Relaxed crystal structures

(C2H3N)2(Br2) (C2/m), relaxed in r2SCAN+rVV10:
{"group": "C2/m", "cell": {"a": 13.744, "b": 5.853, "c": 5.038, "beta": 112.86}, "sites": [["Br", "4i", 0.0709, 0, 0.9265], ["N", "4i", 0.2319, 0, 0.744], ["C", "4i", 0.2937, 0, 0.6413], ["C", "4i", 0.371, 0, 0.5133], ["H", "4i", 0.3308, 0, 0.2788], ["H", "8j", 0.4199, 0.1529, 0.5807]]}

(C2H3N)2(Br2) (C2/m), relaxed in HSE06+D3:
{"group": "C2/m", "cell": {"a": 13.809, "b": 6.04, "c": 5.072, "beta": 112.93}, "sites": [["Br", "4i", 0.0694, 0, 0.9268], ["N", "4i", 0.2334, 0, 0.7501], ["C", "4i", 0.2943, 0, 0.6478], ["C", "4i", 0.3708, 0, 0.5192], ["H", "4i", 0.3304, 0, 0.2868], ["H", "8j", 0.4195, 0.1478, 0.5856]]}

NO3Br (Pnma), relaxed in r2SCAN+rVV10:
{"group": "Pnma", "cell": {"a": 9.636, "b": 5.532, "c": 6.239}, "sites": [["N", "4c", 0.0957, 0.25, 0.0386], ["Br", "4c", 0.3843, 0.25, 0.1039], ["O", "4c", 0.0985, 0.25, 0.2373], ["O", "4c", 0.2172, 0.25, 0.9331], ["O", "4c", 0.4944, 0.25, 0.5744]]}

C3N3Br3 (C2/c), relaxed in r2SCAN+rVV10:
{"group": "C2/c", "cell": {"a": 13.027, "b": 7.583, "c": 9.393, "beta": 134.13}, "sites": [["C", "4e", 0, 0.4428, 0.25], ["Br", "4e", 0, 0.6896, 0.25], ["N", "4e", 0, 0.0928, 0.25], ["C", "8f", 0.0829, 0.1887, 0.2455], ["Br", "8f", 0.2057, 0.0644, 0.2417], ["N", "8f", 0.0885, 0.3634, 0.2451]]}

(C2H10N2)(Br2)Br2 (C2/m), relaxed in r2SCAN+rVV10:
{"group": "C2/m", "cell": {"a": 13.691, "b": 6.509, "c": 6.184, "beta": 120.58}, "sites": [["C", "4i", 0.0317, 0, 0.929], ["N", "4i", 0.1558, 0, 0.1088], ["Br", "4i", 0.7352, 0, 0.2588], ["Br", "4i", 0.5672, 0, 0.4277], ["H", "4i", 0.1987, 0, 1.0104], ["H", "8j", 0.1819, 0.1292, 0.2207], ["H", "8j", 0.0119, 0.1366, 0.8116]]}

(C2H10N2)(Br2)Br2 (C2/c), relaxed in r2SCAN+rVV10:
{"group": "C2/c", "cell": {"a": 14.072, "b": 6.467, "c": 11.697, "beta": 119.9}, "sites": [["C", "8f", 0.0356, 0.0349, 0.4719], ["H", "8f", 0.0034, 0.0217, 0.8714], ["H", "8f", 0.0425, 0.2029, 0.4726], ["H", "8f", 0.1506, 0.2094, 0.0545], ["H", "8f", 0.1826, 0.0037, 0.1513], ["H", "8f", 0.1978, 0.0018, 0.5181], ["N", "8f", 0.1477, 0.0491, 0.0536], ["Br", "8f", 0.0657, 0.4548, 0.7116], ["Br", "8f", 0.2302, 0.4589, 0.6203]]}

(C2H10N2)(Br2)Br2 (C2/c), relaxed in HSE06+D3:
{"group": "C2/c", "cell": {"a": 14.048, "b": 6.495, "c": 11.689, "beta": 119.85}, "sites": [["C", "8f", 0.0354, 0.0329, 0.4714], ["H", "8f", 0.0028, 0.0264, 0.8716], ["H", "8f", 0.0413, 0.1999, 0.4692], ["H", "8f", 0.1519, 0.2065, 0.0563], ["H", "8f", 0.1834, -0.0017, 0.1493], ["H", "8f", 0.1963, 0.001, 0.5144], ["N", "8f", 0.1475, 0.0473, 0.0525], ["Br", "8f", 0.0641, 0.4594, 0.7122], ["Br", "8f", 0.2294, 0.466, 0.6208]]}

P2NBr7 (C2/m), relaxed in r2SCAN+rVV10:
{"group": "C2/m", "cell": {"a": 9.282, "b": 8.379, "c": 8.218, "beta": 95.82}, "sites": [["P", "4i", 0.1168, 0, 0.1482], ["N", "2a", 0, 0, 0], ["Br", "2d", 0, 0.5, 0.5], ["Br", "4i", 0.3287, 0, 0.0541], ["Br", "8j", 0.0982, 0.2101, 0.3016]]}

NO2Br (Pnma), relaxed in r2SCAN+rVV10:
{"group": "Pnma", "cell": {"a": 10.538, "b": 5.333, "c": 5.161}, "sites": [["N", "4c", 0.0996, 0.25, 0.1369], ["Br", "4c", 0.2909, 0.25, 0.1367], ["O", "4c", 0.0502, 0.25, 0.9287], ["O", "4c", 0.0533, 0.25, 0.3493]]}

NO2Br (Pnma), relaxed in HSE06+D3:
{"group": "Pnma", "cell": {"a": 10.595, "b": 5.652, "c": 5.318}, "sites": [["N", "4c", 0.1014, 0.25, 0.1384], ["Br", "4c", 0.2871, 0.25, 0.1412], ["O", "4c", 0.0533, 0.25, 0.937], ["O", "4c", 0.0537, 0.25, 0.3415]]}

NO2Br (Pnma), relaxed in r2SCAN+rVV10:
{"group": "Pnma", "cell": {"a": 8.371, "b": 5.453, "c": 6.578}, "sites": [["N", "4c", 0.2396, 0.25, 0.0723], ["Br", "4c", 0.0867, 0.25, 0.8303], ["O", "4c", 0.1762, 0.25, 0.234], ["O", "4c", 0.3776, 0.25, 0.0271]]}

NO2Br (Cmc21), relaxed in r2SCAN+rVV10:
{"group": "Cmc2_1", "cell": {"a": 9.061, "b": 6.971, "c": 5.08}, "sites": [["Br", "4a", 0, 0.1477, 0], ["N", "4a", 0, 0.3278, 0.3274], ["O", "8b", 0.1199, 0.369, 0.403]]}
